Relaxed surfaces of NiGe2 (P4/mbm)

Miller indices refer to the conventional cell with roughly a = 5.7 Å, c = 8.2 Å. A slab's termination, or an adsorbate's site, needn't be the most stable one. Unless it was free, the lattice is the bulk crystal's, which may come from another functional.

A (111) slab (36 Ge and 18 Ni atoms), relaxed in r2SCAN:
54
Lattice="8.0654 0 0 4.0327 9.2106 0 0 0 24.8568" pbc="T T F"
Ge 3.976 6.569 6.953
Ge 2.023 3.21 7.732
Ge 6.06 3.219 7.726
Ge 9.832 5.983 7.856
Ge 4.027 8.919 8.136
Ge 8.07 8.971 8.208
Ni 4.002 4.483 8.377
Ni 8.112 4.452 8.438
Ni 1.994 1.023 8.842
Ni 6.059 1.023 8.872
Ge 6.071 5.408 9.307
Ge 4.023 2.291 9.39
Ge 8.07 2.298 9.413
Ni 8.117 6.825 9.399
Ni 4.024 6.77 9.489
Ge 6.046 8.085 9.929
Ge 10.115 8.084 9.945
Ge 3.245 4.789 10.626
Ge 8.833 4.792 10.671
Ge 6.051 1.471 11.237
Ge 2.016 1.459 11.261
Ge 6.039 4.307 11.642
Ni 4.033 2.793 11.815
Ni 8.066 2.77 11.85
Ge 4.014 7.219 11.831
Ge 8.082 7.241 11.79
Ni 6.049 8.519 12.428
Ni 10.082 8.519 12.428
Ge 4.052 0.608 13.026
Ni 4.033 5.034 13.042
Ni 8.065 5.057 13.007
Ge 8.049 0.586 13.067
Ge 2.026 3.521 13.215
Ge 6.049 6.369 13.596
Ge 10.08 6.357 13.62
Ge 4.82 3.038 14.231
Ge 7.298 3.035 14.186
Ge 6.052 8.952 14.928
Ge 10.048 8.954 14.912
Ni 4.042 1.057 15.368
Ge 8.061 5.53 15.443
Ni 8.014 1.002 15.458
Ge 1.994 2.419 15.55
Ge 4.042 5.536 15.466
Ni 6.072 6.805 16.015
Ni 10.071 6.804 15.985
Ni 8.019 3.376 16.419
Ni 4.064 3.344 16.48
Ge 4.028 8.066 16.649
Ge 8.071 8.118 16.721
Ge 6.298 1.844 17.001
Ge 6.042 4.618 17.125
Ge 10.071 4.608 17.131
Ge 4.089 1.259 17.904

A (111) slab (36 Ge and 18 Ni atoms), relaxed in r2SCAN with the first 18 atoms held:
54
Lattice="8.0654 0 0 4.0327 9.2106 0 0 0 24.2529" pbc="T T F"
Ge 4.793 6.562 10.616
Ge 7.306 6.562 10.616
Ge 2.016 3.253 11.22
Ge 6.049 3.231 11.264
Ge 10.082 6.012 11.745
Ge 4.057 8.999 11.802
Ge 8.041 8.999 11.802
Ni 4.033 4.547 11.877
Ni 8.065 4.547 11.877
Ni 2.016 1.074 12.428
Ni 6.049 1.074 12.428
Ni 4.033 6.811 12.98
Ni 8.065 6.811 12.98
Ge 4.008 2.359 13.054
Ge 8.09 2.359 13.054
Ge 6.049 5.347 13.112
Ge 6.049 8.106 13.637
Ge 10.082 8.127 13.593
Ge 3.728 8.359 6.96
Ge 8.37 8.359 6.96
Ge 6.049 4.907 7.665
Ge 10.082 4.957 7.678
Ge 6.049 7.65 7.834
Ge 4.053 1.491 8.16
Ge 8.045 1.491 8.16
Ni 4.069 6.262 8.344
Ni 8.029 6.262 8.344
Ni 2.016 2.776 8.85
Ni 6.049 2.79 8.853
Ge 10.082 7.12 9.337
Ge 4.042 4.093 9.397
Ge 8.056 4.093 9.397
Ni 4.046 8.555 9.455
Ni 8.052 8.555 9.455
Ge 2.016 0.641 9.953
Ge 6.049 0.66 9.967
Ge 3.264 4.812 14.182
Ge 8.834 4.812 14.182
Ge 2.016 1.482 14.874
Ge 6.049 1.562 14.914
Ge 4.016 7.336 15.45
Ge 8.082 7.336 15.45
Ni 3.966 2.81 15.451
Ni 8.132 2.81 15.451
Ge 6.049 4.238 15.496
Ni 6.049 8.568 15.986
Ni 10.082 8.616 15.97
Ni 3.983 5.179 16.389
Ni 8.115 5.179 16.389
Ge 4.022 0.628 16.621
Ge 8.076 0.628 16.621
Ge 2.016 3.793 16.648
Ge 6.049 6.361 17.134
Ge 10.082 6.477 17.178

A (101) slab (36 Ge and 18 Ni atoms), relaxed in r2SCAN:
54
Lattice="5.7031 0 0 0 10.0547 0 0 0 27.1858" pbc="T T F"
Ge 1.59 7.087 6.944
Ni 5.676 5.394 7.325
Ge 1.493 3.504 7.377
Ge 4.181 3.507 7.352
Ni 0.052 1.566 7.916
Ge 1.547 9.677 7.977
Ge 4.254 9.715 8.081
Ge 3.673 6.262 8.213
Ni 5.611 7.712 8.543
Ge 1.006 5.629 9.353
Ni 2.898 4.116 9.457
Ge 1.49 2.103 9.73
Ge 4.289 2.072 9.686
Ni 2.846 0.143 10.143
Ge 1.395 8.215 10.396
Ge 4.234 8.225 10.421
Ge 4.847 4.683 10.76
Ni 2.885 6.241 10.809
Ni 0.013 2.507 11.676
Ge 1.99 4.061 11.708
Ge 1.425 0.51 12.09
Ge 4.275 0.52 12.066
Ni 0.014 8.603 12.41
Ge 1.465 6.613 12.788
Ge 4.32 6.623 12.767
Ni 0.035 4.606 13.118
Ge 3.773 3.094 13.161
Ge 0.921 2.459 14.025
Ni 2.887 0.946 14.068
Ge 1.468 8.984 14.419
Ge 4.317 8.995 14.398
Ni 2.866 7.004 14.775
Ge 1.423 5.032 15.119
Ge 4.276 5.043 15.095
Ge 4.841 1.492 15.478
Ni 2.864 3.046 15.51
Ge 1.996 0.87 16.426
Ni 0.034 9.366 16.376
Ge 1.382 7.383 16.765
Ge 4.246 7.392 16.79
Ni 5.697 5.41 17.043
Ge 4.341 3.449 17.456
Ge 1.437 3.481 17.5
Ni 0.046 1.437 17.729
Ge 3.858 9.978 17.833
Ni 2.76 7.895 18.643
Ge 0.822 9.346 18.973
Ge 1.402 5.893 19.104
Ge 4.398 5.93 19.209
Ni 2.903 3.987 19.27
Ge 1.329 2.046 19.834
Ge 4.344 2.049 19.809
Ni 2.824 0.159 19.861
Ge 4.441 8.52 20.242

A (112) slab (48 Ge and 24 Ni atoms), relaxed in r2SCAN:
72
Lattice="8.0654 0 0 0 11.5595 0 0 0 24.6417" pbc="T T F"
Ge 6.049 8.475 7.02
Ge 0.008 0.475 7.096
Ge 4.024 0.475 7.096
Ge 6.049 3.979 7.479
Ge 2.016 4.014 7.552
Ni 4.085 9.654 7.698
Ni 8.013 9.654 7.698
Ge 0.651 7.34 7.891
Ge 3.382 7.34 7.891
Ni 2.016 1.585 8.093
Ni 6.049 1.59 8.072
Ge 2.016 10.674 8.337
Ge 6.049 10.778 8.457
Ni 4.053 5.075 8.562
Ni 8.045 5.075 8.562
Ge 6.049 6.462 8.623
Ge 4.043 2.653 8.904
Ge 8.055 2.653 8.904
Ge 2.016 5.438 9.89
Ge 0.035 9.224 9.971
Ge 3.998 9.224 9.971
Ge 2.016 1.155 10.413
Ni 0.011 6.818 10.381
Ni 4.022 6.818 10.381
Ge 6.049 1.194 10.461
Ge 4.794 4.525 10.844
Ge 7.304 4.525 10.844
Ni 2.016 10.293 10.912
Ni 6.049 10.316 10.874
Ge 6.049 7.867 11.275
Ni 0.01 2.244 11.382
Ni 4.023 2.244 11.382
Ge 2.016 7.849 11.364
Ge 2.016 3.663 11.742
Ge 0.026 11.355 11.858
Ge 4.007 11.355 11.858
Ge 4.058 6.441 12.784
Ge 8.04 6.441 12.784
Ge 6.049 2.574 12.899
Ni 4.043 3.993 13.26
Ni 8.055 3.993 13.26
Ge 6.049 9.947 13.277
Ge 2.016 9.93 13.367
Ni 6.049 7.503 13.729
Ge 0.761 1.712 13.798
Ge 3.272 1.712 13.798
Ni 2.016 7.48 13.767
Ge 2.016 5.043 14.181
Ge 6.049 5.082 14.229
Ni 4.044 10.978 14.26
Ni 8.054 10.978 14.26
Ge 4.068 8.572 14.671
Ge 8.031 8.572 14.671
Ge 6.049 0.799 14.752
Ge 0.01 3.583 15.737
Ge 4.022 3.583 15.737
Ge 2.016 11.334 16.019
Ni 0.02 1.162 16.079
Ni 4.012 1.162 16.079
Ge 2.016 7.018 16.185
Ge 6.049 7.123 16.305
Ni 6.049 4.652 16.548
Ni 2.016 4.647 16.57
Ge 4.684 10.456 16.751
Ge 7.414 10.456 16.751
Ni 0.053 8.142 16.944
Ni 3.98 8.142 16.944
Ge 6.049 2.223 17.089
Ge 2.016 2.258 17.163
Ge 4.041 5.761 17.546
Ge 8.057 5.761 17.546
Ge 2.016 9.321 17.622

A (110) slab (36 Ge and 18 Ni atoms), relaxed in r2SCAN with the first 18 atoms held:
54
Lattice="8.0654 0 0 0 8.2808 0 0 0 24.8216" pbc="T T F"
Ge 6.049 0 11.023
Ni 0 1.259 11.783
Ni 4.033 1.259 11.783
Ge 2.016 2.711 11.807
Ge 6.049 2.711 11.758
Ge 2.016 5.57 11.807
Ge 6.049 5.57 11.758
Ni 0 7.022 11.783
Ni 4.033 7.022 11.783
Ge 2.016 0 12.542
Ge 4.793 0 13.799
Ge 7.306 0 13.799
Ge 4.057 2.711 13.799
Ge 8.041 2.711 13.799
Ni 2.016 4.14 13.799
Ni 6.049 4.14 13.799
Ge 4.057 5.57 13.799
Ge 8.041 5.57 13.799
Ge 2.016 0 7.092
Ge 6.049 2.68 7.723
Ge 2.016 2.801 7.705
Ge 2.016 5.48 7.705
Ge 6.049 5.601 7.723
Ni 0.066 1.267 7.929
Ni 3.967 1.267 7.929
Ni 0.066 7.014 7.929
Ni 3.967 7.014 7.929
Ge 6.049 0 8.422
Ge 0.016 2.736 9.745
Ge 4.017 2.736 9.745
Ge 0.016 5.544 9.745
Ge 4.017 5.544 9.745
Ge 0.786 0 9.827
Ge 3.247 0 9.827
Ni 6.049 4.14 9.824
Ni 2.016 4.14 9.879
Ge 2.016 0 15.211
Ni 4.064 1.269 15.74
Ni 8.034 1.269 15.74
Ni 4.064 7.012 15.74
Ni 8.034 7.012 15.74
Ge 2.016 2.677 15.808
Ge 6.049 2.681 15.808
Ge 2.016 5.604 15.808
Ge 6.049 5.6 15.808
Ge 6.049 0 16.773
Ni 2.016 4.14 17.621
Ni 6.049 4.14 17.608
Ge 0.018 2.764 17.824
Ge 4.015 2.764 17.824
Ge 0.018 5.517 17.824
Ge 4.015 5.517 17.824
Ge 0.316 0 17.943
Ge 3.717 0 17.943

A (203) slab (72 Ge and 36 Ni atoms), relaxed in r2SCAN:
108
Lattice="5.7031 0 0 0 23.8121 0 0 0 24.6438" pbc="T T F"
Ge 4.079 8.938 7.126
Ge 4.476 20.844 7.126
Ge 4.394 0.845 7.335
Ge 1.462 4.841 7.33
Ge 4.371 4.834 7.3
Ge 4.161 12.751 7.335
Ge 1.389 16.747 7.33
Ge 4.184 16.74 7.3
Ge 1.404 0.827 7.352
Ge 1.448 12.733 7.352
Ni 2.896 2.807 7.52
Ge 1.135 8.553 7.52
Ni 5.6 10.738 7.462
Ni 5.659 14.713 7.52
Ge 1.716 20.459 7.52
Ni 2.954 22.644 7.462
Ni 2.907 6.877 7.594
Ni 5.647 18.784 7.594
Ge 4.948 7.088 8.824
Ge 3.607 18.994 8.824
Ge 1.405 10.704 9.285
Ge 4.198 10.749 9.339
Ge 1.447 22.61 9.285
Ge 4.357 22.655 9.339
Ge 1.431 2.814 9.359
Ge 4.33 2.818 9.358
Ni 2.844 8.715 9.403
Ge 1.42 14.72 9.359
Ge 4.225 14.724 9.358
Ni 0.007 20.621 9.403
Ni 0.044 0.815 9.502
Ni 0.032 4.832 9.484
Ni 2.807 12.721 9.502
Ni 2.82 16.738 9.484
Ge 1.966 6.387 9.661
Ge 0.885 18.293 9.661
Ge 3.75 5.122 10.938
Ge 4.804 17.028 10.938
Ni 0.003 6.663 11.201
Ni 2.849 18.569 11.201
Ge 1.414 8.678 11.334
Ge 4.302 8.672 11.303
Ni 5.689 10.698 11.303
Ge 1.437 20.584 11.334
Ge 4.252 20.578 11.303
Ni 2.866 22.604 11.303
Ge 1.473 0.789 11.434
Ge 4.302 0.812 11.416
Ni 2.872 2.841 11.39
Ge 1.379 12.695 11.434
Ge 4.253 12.718 11.416
Ni 5.683 14.747 11.39
Ge 0.896 4.337 11.7
Ge 1.955 16.243 11.7
Ge 4.807 3.084 12.943
Ge 3.748 14.99 12.943
Ge 1.401 6.609 13.228
Ge 4.23 6.632 13.21
Ge 1.45 18.515 13.228
Ge 4.325 18.538 13.21
Ni 2.831 4.581 13.253
Ni 2.837 8.629 13.341
Ge 4.266 10.649 13.31
Ge 1.451 10.655 13.341
Ni 0.02 16.487 13.253
Ni 0.014 20.535 13.341
Ge 1.401 22.561 13.341
Ge 4.289 22.555 13.31
Ni 5.7 0.758 13.443
Ni 2.854 12.664 13.443
Ge 1.953 2.299 13.706
Ge 0.899 14.205 13.706
Ge 3.737 1.034 14.983
Ge 4.818 12.94 14.983
Ni 5.659 6.606 15.142
Ni 2.896 18.512 15.142
Ni 5.671 2.589 15.16
Ni 5.696 10.612 15.24
Ni 2.883 14.495 15.16
Ni 2.859 22.518 15.24
Ge 1.374 4.603 15.285
Ge 4.272 4.607 15.285
Ge 1.346 8.578 15.305
Ge 1.478 16.509 15.285
Ge 4.283 16.513 15.285
Ge 1.505 20.484 15.305
Ge 4.257 8.623 15.359
Ge 4.298 20.529 15.359
Ge 0.755 0.333 15.82
Ge 2.097 12.239 15.82
Ni 2.796 0.544 17.05
Ni 0.056 12.45 17.05
Ni 2.807 4.614 17.123
Ge 3.987 10.774 17.124
Ni 0.044 16.52 17.123
Ge 4.568 22.68 17.124
Ni 2.749 8.589 17.181
Ni 0.103 20.495 17.181
Ge 1.332 2.587 17.344
Ge 4.241 2.581 17.314
Ge 1.309 6.576 17.309
Ge 4.299 6.594 17.291
Ge 1.52 14.493 17.344
Ge 4.314 14.487 17.314
Ge 1.543 18.482 17.309
Ge 4.255 18.5 17.291
Ge 1.227 10.389 17.518
Ge 1.624 22.295 17.518

A (201) slab (48 Ge and 24 Ni atoms), relaxed in r2SCAN:
72
Lattice="5.7031 0 0 0 17.5161 0 0 0 23.9448" pbc="T T F"
Ge 4.424 5.21 7.138
Ge 4.562 7.742 7.083
Ge 4.131 13.968 7.138
Ge 3.993 16.5 7.083
Ge 1.244 5.258 7.194
Ge 1.608 14.016 7.194
Ge 1.287 7.741 7.518
Ge 1.565 16.499 7.518
Ni 2.81 3.768 8.162
Ni 0.041 12.526 8.162
Ni 5.519 0.228 8.262
Ni 3.035 8.986 8.262
Ge 1.373 1.979 8.802
Ge 4.262 2.081 8.826
Ge 1.478 10.737 8.802
Ge 4.293 10.839 8.826
Ni 5.575 6.409 9.069
Ni 2.979 15.167 9.069
Ni 2.946 0.142 9.634
Ni 5.609 8.9 9.634
Ge 1.363 4.69 9.841
Ge 1.489 13.448 9.841
Ge 4.219 4.672 9.861
Ge 4.335 13.43 9.861
Ge 3.651 7.523 10.016
Ge 4.904 16.281 10.016
Ni 5.691 2.943 10.74
Ni 2.864 11.701 10.74
Ge 0.863 7.172 11.087
Ge 1.988 15.93 11.087
Ge 1.489 1.133 11.406
Ge 4.247 1.159 11.447
Ge 1.362 9.891 11.406
Ge 4.307 9.917 11.447
Ni 2.819 5.69 11.588
Ni 0.033 14.448 11.588
Ni 2.884 8.112 12.357
Ni 5.671 16.87 12.357
Ge 1.396 3.885 12.498
Ge 4.341 3.911 12.539
Ge 1.456 12.643 12.498
Ge 4.214 12.669 12.539
Ge 4.84 6.631 12.858
Ge 3.715 15.389 12.858
Ni 2.839 2.102 13.205
Ni 0.012 10.86 13.205
Ge 2.052 6.28 13.929
Ge 0.799 15.038 13.929
Ge 1.368 0.372 14.083
Ge 4.214 0.354 14.104
Ge 1.484 9.13 14.083
Ge 4.34 9.112 14.104
Ni 0.095 4.903 14.31
Ni 2.757 13.661 14.31
Ni 0.128 7.394 14.876
Ni 2.724 16.152 14.876
Ge 1.411 2.963 15.119
Ge 4.225 3.065 15.143
Ge 1.441 11.721 15.119
Ge 4.33 11.823 15.143
Ni 2.668 4.816 15.683
Ni 0.184 13.574 15.683
Ni 5.662 1.276 15.783
Ni 2.893 10.034 15.783
Ge 4.417 6.061 16.427
Ge 4.138 14.819 16.427
Ge 4.459 8.544 16.751
Ge 1.279 8.593 16.807
Ge 4.095 17.302 16.751
Ge 1.572 17.351 16.807
Ge 1.141 6.06 16.861
Ge 1.71 14.818 16.861

A (111) slab with C added as an adsorbate (1 C, 24 Ge and 12 Ni atoms), relaxed in RPBE with the first 19 atoms held:
37
Lattice="8.2401 0 0 4.1201 9.3949 0 0 0 21.3855" pbc="T T F"
Ge 4.203 8.489 5.762
Ge 6.155 5.11 6.514
Ge 10.285 5.079 6.465
Ge 6.521 7.989 6.609
Ge 8.242 1.554 6.875
Ge 4.099 1.575 7.012
Ni 4.114 6.362 7.129
Ni 8.2 6.365 7.158
Ni 6.196 2.879 7.636
Ni 2.053 2.842 7.704
Ge 4.104 4.127 8.214
Ge 8.263 4.153 8.172
Ge 10.271 7.224 8.24
Ni 8.232 8.756 8.227
Ni 4.107 8.718 8.288
Ge 2.023 0.643 8.741
Ge 6.197 0.67 8.688
Ge 4.908 6.692 9.418
Ge 7.452 6.677 9.468
Ge 6.188 3.369 10.124
Ge 2.018 3.322 10.19
Ni 4.098 4.641 10.632
Ni 8.23 4.644 10.701
Ge 10.315 6.177 10.66
Ge 8.275 9.233 10.654
Ge 4.102 9.257 10.68
Ni 2.086 1.099 11.205
Ni 6.202 1.192 11.171
Ni 4.074 7.102 11.731
Ge 4.138 2.401 11.849
Ni 8.193 7.009 11.788
Ge 8.278 2.305 12.044
C 7.418 5.35 12.415
Ge 5.505 5.42 12.414
Ge 6.15 8.336 12.395
Ge 10.253 8.368 12.444
Ge 9.078 4.729 13.186

A (111) slab with C added as an adsorbate (1 C, 24 Ge and 12 Ni atoms), relaxed in RPBE with the first 19 atoms held:
37
Lattice="8.2401 0 0 4.1201 9.3949 0 0 0 21.3855" pbc="T T F"
Ge 4.203 8.489 5.762
Ge 6.155 5.11 6.514
Ge 10.285 5.079 6.465
Ge 6.521 7.989 6.609
Ge 8.242 1.554 6.875
Ge 4.099 1.575 7.012
Ni 4.114 6.362 7.129
Ni 8.2 6.365 7.158
Ni 6.196 2.879 7.636
Ni 2.053 2.842 7.704
Ge 4.104 4.127 8.214
Ge 8.263 4.153 8.172
Ge 10.271 7.224 8.24
Ni 8.232 8.756 8.227
Ni 4.107 8.718 8.288
Ge 2.023 0.643 8.741
Ge 6.197 0.67 8.688
Ge 4.908 6.692 9.418
Ge 7.452 6.677 9.468
Ge 2.09 3.268 10.187
Ge 6.265 3.267 10.153
Ge 10.361 5.959 10.474
Ni 4.252 4.604 10.637
Ni 8.264 4.638 10.671
Ge 4.128 9.174 10.738
Ge 8.243 9.254 10.7
Ni 2.065 1.093 11.186
Ni 6.211 1.075 11.163
Ni 3.944 6.96 11.813
Ni 8.259 7.042 11.771
Ge 4.147 2.381 11.864
Ge 6.134 5.688 11.947
Ge 8.301 2.388 11.961
C 10.24 6.617 12.417
Ge 6.136 8.363 12.514
Ge 10.268 8.581 12.831
Ge 9.118 5.134 13.177

A (111) slab (24 Ge and 12 Ni atoms), relaxed in RPBE with the first 19 atoms held:
36
Lattice="8.2401 0 0 4.1201 9.3949 0 0 0 21.3855" pbc="T T F"
Ge 4.203 8.489 5.762
Ge 6.155 5.11 6.514
Ge 10.285 5.079 6.465
Ge 6.521 7.989 6.609
Ge 8.242 1.554 6.875
Ge 4.099 1.575 7.012
Ni 4.114 6.362 7.129
Ni 8.2 6.365 7.158
Ni 6.196 2.879 7.636
Ni 2.053 2.842 7.704
Ge 4.104 4.127 8.214
Ge 8.263 4.153 8.172
Ge 10.271 7.224 8.24
Ni 8.232 8.756 8.227
Ni 4.107 8.718 8.288
Ge 2.023 0.643 8.741
Ge 6.197 0.67 8.688
Ge 4.908 6.692 9.418
Ge 7.452 6.677 9.468
Ge 6.219 3.332 10.146
Ge 2.043 3.305 10.2
Ni 8.256 4.652 10.601
Ge 10.332 6.143 10.646
Ni 4.133 4.615 10.658
Ge 4.099 9.217 10.711
Ge 8.258 9.24 10.673
Ni 6.192 1.129 11.179
Ni 2.05 1.094 11.25
Ni 4.159 7.006 11.726
Ni 8.235 7.004 11.755
Ge 4.147 2.4 11.866
Ge 8.241 2.416 12.007
Ge 5.856 5.391 12.269
Ge 6.2 8.264 12.375
Ge 10.313 8.291 12.419
Ge 8.159 4.871 13.126

A (111) slab with CH3 added as an adsorbate (1 C, 24 Ge, 3 H and 12 Ni atoms), relaxed in RPBE with the first 19 atoms held:
40
Lattice="8.2401 0 0 4.1201 9.3949 0 0 0 21.3855" pbc="T T F"
Ge 4.203 8.489 5.762
Ge 6.155 5.11 6.514
Ge 10.285 5.079 6.465
Ge 6.521 7.989 6.609
Ge 8.242 1.554 6.875
Ge 4.099 1.575 7.012
Ni 4.114 6.362 7.129
Ni 8.2 6.365 7.158
Ni 6.196 2.879 7.636
Ni 2.053 2.842 7.704
Ge 4.104 4.127 8.214
Ge 8.263 4.153 8.172
Ge 10.271 7.224 8.24
Ni 8.232 8.756 8.227
Ni 4.107 8.718 8.288
Ge 2.023 0.643 8.741
Ge 6.197 0.67 8.688
Ge 4.908 6.692 9.418
Ge 7.452 6.677 9.468
Ge 6.221 3.333 10.144
Ge 2.044 3.328 10.192
Ni 8.254 4.657 10.603
Ge 10.326 6.161 10.636
Ni 4.144 4.619 10.66
Ge 8.239 9.249 10.705
Ge 4.105 9.235 10.75
Ni 2.047 1.109 11.204
Ni 6.188 1.142 11.177
Ni 4.134 7.01 11.71
Ni 8.236 7.015 11.74
Ge 4.133 2.403 11.849
Ge 8.247 2.434 12.003
Ge 5.832 5.424 12.304
Ge 10.301 8.301 12.429
Ge 6.178 8.248 12.452
Ge 8.149 4.914 13.124
C 6.166 8.784 14.398
H 5.267 9.378 14.604
H 7.063 9.378 14.611
H 6.165 7.876 15.014
